Relaxed structures from a DFT study of these cases:
- pinacolborane adsorbed on bare TiN(100)
- the reaction HBpin → C6H12BO2* + H* (by C-H scission, with the H going to the surface's N; HBpin = pinacolborane) on bare TiN(100)
- the reaction HBpin → B(pin)* + H* (HBpin = pinacolborane) on bare TiN(100)
- the reaction HBpin → C6H12BO2* + H* (by C-H scission, on the surface's metal atoms; HBpin = pinacolborane) on bare TiN(100)

They can include metastable forms and reference structures, such as a clean host or a free molecule. Learned potentials proposed many of the starting structures, and made any amorphous part.

A slab (BC6H13N52O2Ti52), relaxed in r2SCAN+rVV10 with the first 52 atoms held:
126
Lattice="10.77 0 0 0 10.77 0 0 0 27.5" pbc="T T F"
N 0 0 6
Ti 2.071 0.414 6
N 4.142 0.828 6
Ti 6.214 1.243 6
N 8.285 1.657 6
Ti 10.356 2.071 6
N 1.657 2.485 6
Ti 3.728 2.9 6
N 5.799 3.314 6
Ti 7.87 3.728 6
N 9.942 4.142 6
Ti 1.243 4.557 6
N 3.314 4.971 6
Ti 5.385 5.385 6
N 7.456 5.799 6
Ti 9.527 6.214 6
N 0.828 6.628 6
Ti 2.9 7.042 6
N 4.971 7.456 6
Ti 7.042 7.87 6
N 9.113 8.285 6
Ti 0.414 8.699 6
N 2.485 9.113 6
Ti 4.557 9.527 6
N 6.628 9.942 6
Ti 8.699 10.356 6
Ti 0 0 8.112
N 2.071 0.414 8.112
Ti 4.142 0.828 8.112
N 6.214 1.243 8.112
Ti 8.285 1.657 8.112
N 10.356 2.071 8.112
Ti 1.657 2.485 8.112
N 3.728 2.9 8.112
Ti 5.799 3.314 8.112
N 7.87 3.728 8.112
Ti 9.942 4.142 8.112
N 1.243 4.557 8.112
Ti 3.314 4.971 8.112
N 5.385 5.385 8.112
Ti 7.456 5.799 8.112
N 9.527 6.214 8.112
Ti 0.828 6.628 8.112
N 2.9 7.042 8.112
Ti 4.971 7.456 8.112
N 7.042 7.87 8.112
Ti 9.113 8.285 8.112
N 0.414 8.699 8.112
Ti 2.485 9.113 8.112
N 4.557 9.527 8.112
Ti 6.628 9.942 8.112
N 8.699 10.356 8.112
N 10.766 0.005 10.225
Ti 2.066 0.408 10.214
N 4.152 0.83 10.241
Ti 6.256 1.225 10.23
Ti 10.325 2.057 10.215
N 1.659 2.492 10.234
Ti 3.747 2.9 10.221
N 5.81 3.306 10.245
Ti 7.875 3.694 10.232
N 9.94 4.143 10.242
Ti 1.243 4.57 10.232
N 3.32 4.972 10.237
Ti 5.394 5.385 10.222
N 7.458 5.796 10.248
Ti 9.521 6.228 10.235
N 0.819 6.636 10.242
Ti 2.887 7.048 10.234
N 4.972 7.455 10.239
Ti 7.053 7.897 10.238
Ti 0.389 8.71 10.25
N 2.482 9.115 10.244
Ti 4.571 9.53 10.213
N 6.624 9.939 10.229
Ti 8.683 10.367 10.239
N 8.289 1.651 10.266
N 9.106 8.291 10.279
Ti 4.13 0.841 12.23
Ti 1.685 2.517 12.221
Ti 5.82 3.304 12.241
Ti 9.928 4.119 12.235
Ti 3.334 4.971 12.233
Ti 7.456 5.792 12.238
Ti 0.831 6.554 12.24
Ti 4.984 7.445 12.235
Ti 2.545 9.108 12.242
Ti 0.042 0.128 12.278
N 2.097 0.436 12.332
N 4.522 9.52 12.324
N 8.679 10.334 12.281
N 6.219 1.253 12.362
N 10.374 2.094 12.355
N 3.743 2.904 12.386
N 7.876 3.715 12.403
N 1.25 4.561 12.399
N 5.389 5.377 12.386
N 9.526 6.202 12.371
N 2.895 7.038 12.382
N 7.029 7.855 12.404
Ti 9.019 8.285 12.364
N 0.406 8.725 12.443
Ti 6.552 9.942 12.408
Ti 8.32 1.582 12.555
B 0.282 9.032 13.977
H 6.181 10.007 14.109
O 0.099 10.512 14.245
O 9.762 8.501 14.461
H 1.311 8.627 14.544
C 8.663 0.94 14.663
H 7.683 0.478 14.81
C 9.783 0.035 15.222
H 8.662 1.877 15.237
H 7.3 9.229 15.18
C 9.418 9.308 15.642
H 10.76 1.787 15.958
C 7.981 9.058 16.015
C 10.49 0.8 16.338
H 7.868 8.03 16.367
H 0.598 8.934 16.584
H 0.628 0.304 16.676
C 10.307 8.787 16.774
H 7.688 9.732 16.824
H 10.125 7.717 16.88
H 9.817 0.941 17.186
H 10.05 9.274 17.715

A slab (BC6H13N52O2Ti52), relaxed in r2SCAN+rVV10 with the first 52 atoms held:
126
Lattice="10.77 0 0 0 10.77 0 0 0 27.5" pbc="T T F"
N 0 0 6
Ti 2.071 0.414 6
N 4.142 0.828 6
Ti 6.214 1.243 6
N 8.285 1.657 6
Ti 10.356 2.071 6
N 1.657 2.485 6
Ti 3.728 2.9 6
N 5.799 3.314 6
Ti 7.87 3.728 6
N 9.942 4.142 6
Ti 1.243 4.557 6
N 3.314 4.971 6
Ti 5.385 5.385 6
N 7.456 5.799 6
Ti 9.527 6.214 6
N 0.828 6.628 6
Ti 2.9 7.042 6
N 4.971 7.456 6
Ti 7.042 7.87 6
N 9.113 8.285 6
Ti 0.414 8.699 6
N 2.485 9.113 6
Ti 4.557 9.527 6
N 6.628 9.942 6
Ti 8.699 10.356 6
Ti 0 0 8.112
N 2.071 0.414 8.112
Ti 4.142 0.828 8.112
N 6.214 1.243 8.112
Ti 8.285 1.657 8.112
N 10.356 2.071 8.112
Ti 1.657 2.485 8.112
N 3.728 2.9 8.112
Ti 5.799 3.314 8.112
N 7.87 3.728 8.112
Ti 9.942 4.142 8.112
N 1.243 4.557 8.112
Ti 3.314 4.971 8.112
N 5.385 5.385 8.112
Ti 7.456 5.799 8.112
N 9.527 6.214 8.112
Ti 0.828 6.628 8.112
N 2.9 7.042 8.112
Ti 4.971 7.456 8.112
N 7.042 7.87 8.112
Ti 9.113 8.285 8.112
N 0.414 8.699 8.112
Ti 2.485 9.113 8.112
N 4.557 9.527 8.112
Ti 6.628 9.942 8.112
N 8.699 10.356 8.112
N -0.001 0.004 10.247
Ti 2.063 0.439 10.226
N 4.138 0.828 10.244
Ti 6.208 1.244 10.229
N 8.29 1.662 10.247
Ti 10.381 2.099 10.233
N 1.655 2.484 10.24
Ti 3.694 2.894 10.229
N 5.798 3.314 10.242
Ti 7.897 3.732 10.225
Ti 1.222 4.529 10.243
N 3.309 4.966 10.244
Ti 5.388 5.382 10.222
N 7.461 5.798 10.244
Ti 9.548 6.189 10.232
Ti 2.879 7.029 10.24
N 4.966 7.453 10.24
Ti 7.044 7.872 10.227
N 9.116 8.284 10.241
Ti 0.418 8.687 10.234
N 2.482 9.115 10.244
Ti 4.553 9.526 10.229
N 6.627 9.944 10.239
Ti 8.7 10.368 10.224
N 9.945 4.144 10.254
N 0.828 6.619 10.258
Ti 4.14 0.83 12.242
Ti 8.282 1.659 12.243
Ti 5.804 3.315 12.229
Ti 3.317 4.962 12.241
Ti 7.448 5.801 12.237
Ti 4.967 7.454 12.234
Ti 9.113 8.29 12.229
Ti 2.482 9.108 12.236
Ti 6.628 9.944 12.236
Ti -0.001 10.769 12.242
N 1.273 4.539 12.295
N 9.5 6.242 12.305
Ti 0.836 6.641 12.339
N 2.073 0.403 12.362
N 6.211 1.243 12.391
N 10.346 2.066 12.38
N 3.744 2.899 12.358
N 7.866 3.728 12.388
Ti 9.929 4.142 12.434
N 5.387 5.383 12.388
N 2.905 7.04 12.393
N 7.039 7.873 12.391
N 0.409 8.703 12.395
N 4.555 9.526 12.391
N 8.694 10.359 12.387
Ti 1.661 2.474 12.468
H 1.747 2.487 14.227
O 0.515 6.131 14.435
B 10.477 4.938 14.541
H 3.133 5.963 14.802
H 2.236 8.136 15.18
H 2.345 4.478 15.404
C 2.531 5.536 15.611
C 1.227 6.319 15.702
H 0.59 8.391 15.778
O 10.36 4.636 15.869
C 1.492 7.795 15.905
H 9.425 7.117 16.188
H 3.111 5.625 16.531
C 0.2 5.682 16.682
H 1.897 7.976 16.904
C 9.856 6.644 17.072
H 1.485 4.225 17.628
H 9.07 6.079 17.574
H 10.213 7.421 17.751
C 0.815 5.037 17.906
H 0.024 4.626 18.534
H 1.37 5.772 18.494
